Relaxed structures from a DFT study of gaseous PdOBr; name: bromooxopalladium

They can include metastable forms and fragments. An ion may have rearranged or come apart. Learned potentials proposed many of the starting structures.

The neutral form of PdOBr (1 Br, 1 O and 1 Pd atoms, quartet), relaxed in ωB97X-D3(BJ):
3
pbc="F F F"
Pd 0.19 -0.017 0.07
O 1.833 -0.168 0.673
Br -2.023 0.185 -0.743

The cation of PdOBr (1 Br, 1 O and 1 Pd atoms, charge +1, triplet), relaxed in ωB97X-D3(BJ):
3
pbc="F F F"
Pd 0.224 0.007 0.078
O 1.902 0.068 0.653
Br -2.126 -0.075 -0.731

The anion of PdOBr (1 Br, 1 O and 1 Pd atoms, charge -1, triplet), relaxed in ωB97X-D3(BJ):
3
pbc="F F F"
Pd 0.2 0.005 0.068
O 1.908 0.056 0.651
Br -2.107 -0.061 -0.719
